Relaxed structures: ZrNBr on Sb2Te2Se

In the stack, the two sheets are strained by up to about 3% to share a cell.

The stack (Br8N8Sb6Se3Te6Zr8), relaxed in r2SCAN+rVV10:
39
Lattice="7.2695 0 0 -3.6348 6.2956 0 0 0 31.2639" pbc="T T F"
Te 0 0 7.005
Te 3.635 2.099 7.004
Te 0 4.197 7.004
Sb 2.423 0.001 8.733
Sb -1.212 2.098 8.734
Sb 2.423 4.198 8.733
Se 4.847 0.002 10.526
Se 1.212 2.098 10.527
Se 4.845 4.198 10.527
Sb 0 0 12.319
Sb 3.635 2.099 12.318
Sb -0.001 4.197 12.32
Te -1.209 2.105 14.047
Te 2.419 4.197 14.053
Te -1.21 6.291 14.051
Br 2.126 1.225 17.703
Br 5.76 1.214 17.708
Br 0.309 4.367 17.694
Br 3.949 4.368 17.699
Zr 0.312 2.268 19.681
Zr 3.946 2.268 19.682
Zr -1.506 5.415 19.681
Zr 2.129 5.416 19.681
N 0.311 0.17 20.121
N 3.945 0.169 20.121
N -1.507 3.318 20.121
N 2.128 3.318 20.121
N 0.31 2.268 21.849
N 3.944 2.268 21.849
N -1.508 5.416 21.849
N 2.127 5.416 21.849
Zr 0.309 0.169 22.289
Zr 3.944 0.169 22.289
Zr -1.508 3.317 22.289
Zr 2.127 3.317 22.289
Br 2.127 1.22 24.269
Br 5.762 1.22 24.269
Br 0.31 4.367 24.269
Br 3.944 4.367 24.269
